Relaxed structures from a DFT study of the reaction 2 As (top layer) → As2(g) + a dimer vacancy (desorption of a group V dimer) at the two atoms of one dimer (bare As and bare As) on clean GaAs(001)-β2(2×4), strained by −3.0% in its plane

They can include metastable forms and reference structures, such as a clean host or a free molecule. Learned potentials proposed many of the starting structures, and made any amorphous part.

A slab (As56Ga44H24), relaxed in r2SCAN+rVV10 with the first 56 atoms held:
124
Lattice="15.4949 0 0 0 15.4949 0 0 0 25" pbc="T T F"
H 0.796 0 6
H 3.078 0 6
H 6.951 0 6
H 8.544 0 6
H 10.825 0 6
H 14.699 0 6
H 3.078 3.874 6
H 4.67 3.874 6
H 6.951 3.874 6
H 10.825 3.874 6
H 12.417 3.874 6
H 14.699 3.874 6
H 0.796 7.747 6
H 3.078 7.747 6
H 6.951 7.747 6
H 8.544 7.747 6
H 10.825 7.747 6
H 14.699 7.747 6
H 3.078 11.621 6
H 4.67 11.621 6
H 6.951 11.621 6
H 10.825 11.621 6
H 12.417 11.621 6
H 14.699 11.621 6
As 1.937 0 7.02
As 5.811 0 7.02
As 9.684 0 7.02
As 13.558 0 7.02
As 1.937 3.874 7.02
As 5.811 3.874 7.02
As 9.684 3.874 7.02
As 13.558 3.874 7.02
As 1.937 7.747 7.02
As 5.811 7.747 7.02
As 9.684 7.747 7.02
As 13.558 7.747 7.02
As 1.937 11.621 7.02
As 5.811 11.621 7.02
As 9.684 11.621 7.02
As 13.558 11.621 7.02
Ga 1.937 1.937 8.461
Ga 5.811 1.937 8.461
Ga 9.684 1.937 8.461
Ga 13.558 1.937 8.461
Ga 1.937 5.811 8.461
Ga 5.811 5.811 8.461
Ga 9.684 5.811 8.461
Ga 13.558 5.811 8.461
Ga 1.937 9.684 8.461
Ga 5.811 9.684 8.461
Ga 9.684 9.684 8.461
Ga 13.558 9.684 8.461
Ga 1.937 13.558 8.461
Ga 5.811 13.558 8.461
Ga 9.684 13.558 8.461
Ga 13.558 13.558 8.461
As 3.894 1.945 9.906
As 11.615 1.894 9.858
As 0.041 2.026 9.854
As 7.764 2.02 9.902
As 7.763 5.728 9.903
As 3.894 5.801 9.906
As 11.615 9.641 9.858
As 3.894 9.693 9.906
As 0.042 9.77 9.854
As 7.764 9.767 9.902
As 3.894 13.547 9.907
As 7.764 13.475 9.903
As 11.68 5.808 9.987
As 15.478 5.773 9.978
As 15.479 13.52 9.978
As 11.68 13.556 9.986
Ga 7.818 0 11.213
Ga 7.813 7.746 11.213
Ga 15.307 0.099 11.277
Ga 3.96 7.746 11.301
Ga 15.307 7.845 11.28
Ga 3.962 15.493 11.301
Ga 11.976 0.057 11.361
Ga 11.843 3.775 11.383
Ga 3.978 3.874 11.412
Ga 11.973 7.804 11.362
Ga 11.845 11.523 11.381
Ga 3.978 11.621 11.415
Ga 15.438 3.818 11.471
Ga 7.819 3.875 11.482
Ga 7.82 11.621 11.481
Ga 15.438 11.564 11.47
As 1.886 0.007 12.612
As 9.851 0.001 12.591
As 9.849 7.748 12.592
As 1.886 7.757 12.613
As 5.909 7.743 12.665
As 5.913 15.492 12.663
As 2.013 3.876 12.909
As 9.812 3.868 12.924
As 2.012 11.622 12.908
As 9.813 11.615 12.923
As 13.666 0.685 12.985
As 13.613 3.211 12.974
As 5.883 3.87 13.003
As 13.664 8.431 12.985
As 13.613 10.957 12.974
As 5.884 11.618 13.003
Ga 2.574 1.802 14.022
Ga 9.208 1.798 14.022
Ga 9.214 5.942 14.013
Ga 2.57 5.953 14.011
Ga 9.211 9.548 14.022
Ga 2.577 9.551 14.023
Ga 2.566 13.698 14.011
Ga 9.214 13.69 14.01
Ga 5.898 1.754 14.323
Ga 5.898 5.983 14.321
Ga 5.9 9.501 14.321
Ga 5.896 13.733 14.32
As 3.97 6.496 15.849
As 3.972 1.246 15.857
As 7.823 1.244 15.869
As 7.825 6.487 15.861
As 3.974 8.999 15.86
As 7.822 8.994 15.868
As 3.968 14.238 15.85
As 7.826 14.234 15.862

A slab (As54Ga44H24), relaxed in r2SCAN+rVV10 with the first 56 atoms held:
122
Lattice="15.4949 0 0 0 15.4949 0 0 0 25" pbc="T T F"
H 0.796 0 6
H 3.078 0 6
H 6.951 0 6
H 8.544 0 6
H 10.825 0 6
H 14.699 0 6
H 3.078 3.874 6
H 4.67 3.874 6
H 6.951 3.874 6
H 10.825 3.874 6
H 12.417 3.874 6
H 14.699 3.874 6
H 0.796 7.747 6
H 3.078 7.747 6
H 6.951 7.747 6
H 8.544 7.747 6
H 10.825 7.747 6
H 14.699 7.747 6
H 3.078 11.621 6
H 4.67 11.621 6
H 6.951 11.621 6
H 10.825 11.621 6
H 12.417 11.621 6
H 14.699 11.621 6
As 1.937 0 7.02
As 5.811 0 7.02
As 9.684 0 7.02
As 13.558 0 7.02
As 1.937 3.874 7.02
As 5.811 3.874 7.02
As 9.684 3.874 7.02
As 13.558 3.874 7.02
As 1.937 7.747 7.02
As 5.811 7.747 7.02
As 9.684 7.747 7.02
As 13.558 7.747 7.02
As 1.937 11.621 7.02
As 5.811 11.621 7.02
As 9.684 11.621 7.02
As 13.558 11.621 7.02
Ga 1.937 1.937 8.461
Ga 5.811 1.937 8.461
Ga 9.684 1.937 8.461
Ga 13.558 1.937 8.461
Ga 1.937 5.811 8.461
Ga 5.811 5.811 8.461
Ga 9.684 5.811 8.461
Ga 13.558 5.811 8.461
Ga 1.937 9.684 8.461
Ga 5.811 9.684 8.461
Ga 9.684 9.684 8.461
Ga 13.558 9.684 8.461
Ga 1.937 13.558 8.461
Ga 5.811 13.558 8.461
Ga 9.684 13.558 8.461
Ga 13.558 13.558 8.461
As 3.884 1.928 9.889
As 11.614 1.907 9.859
As 0.045 2.035 9.862
As 7.767 2.001 9.883
As 7.774 5.717 9.896
As 3.888 5.808 9.905
As 11.602 9.612 9.884
As 3.888 9.685 9.904
As 0.047 9.756 9.871
As 7.773 9.776 9.894
As 7.767 13.493 9.883
As 3.884 13.566 9.889
As 11.666 5.837 10.016
As 15.485 5.784 9.996
As 11.678 13.55 9.985
As 15.483 13.511 9.986
Ga 7.826 -0.001 11.211
Ga 7.898 7.747 11.186
Ga 3.95 -0.001 11.303
Ga 11.978 0.059 11.346
Ga 15.304 0.099 11.273
Ga 3.946 7.746 11.315
Ga 15.304 7.845 11.328
Ga 11.826 3.792 11.392
Ga 3.94 3.855 11.372
Ga 11.825 11.512 11.388
Ga 3.942 11.638 11.37
Ga 7.856 11.658 11.447
Ga 7.859 3.834 11.45
Ga 15.433 3.83 11.489
Ga 11.871 7.81 11.483
Ga 15.436 11.549 11.487
As 1.879 0.008 12.615
As 9.861 0 12.578
As 5.962 7.746 12.585
As 5.91 15.493 12.648
As 1.92 7.755 12.725
As 9.74 7.745 12.848
As 5.865 3.805 12.894
As 2.032 3.902 12.946
As 2.034 11.596 12.942
As 5.865 11.685 12.892
As 13.662 0.683 12.979
As 13.603 3.205 12.981
As 9.807 3.91 12.961
As 13.653 8.443 13.025
As 13.602 10.966 12.987
As 9.803 11.572 12.956
Ga 8.626 5.847 13.925
Ga 8.626 9.641 13.931
Ga 2.585 1.805 14.017
Ga 9.199 1.811 13.975
Ga 2.802 5.945 14.023
Ga 2.803 9.557 14.033
Ga 2.581 13.696 14.002
Ga 9.2 13.675 13.961
Ga 6.121 5.908 14.161
Ga 6.124 9.584 14.163
Ga 5.895 1.75 14.303
Ga 5.893 13.739 14.3
As 7.828 1.242 15.828
As 4.35 6.493 15.807
As 4.355 9 15.809
As 3.972 14.242 15.842
As 7.83 14.235 15.821
As 3.978 1.247 15.85
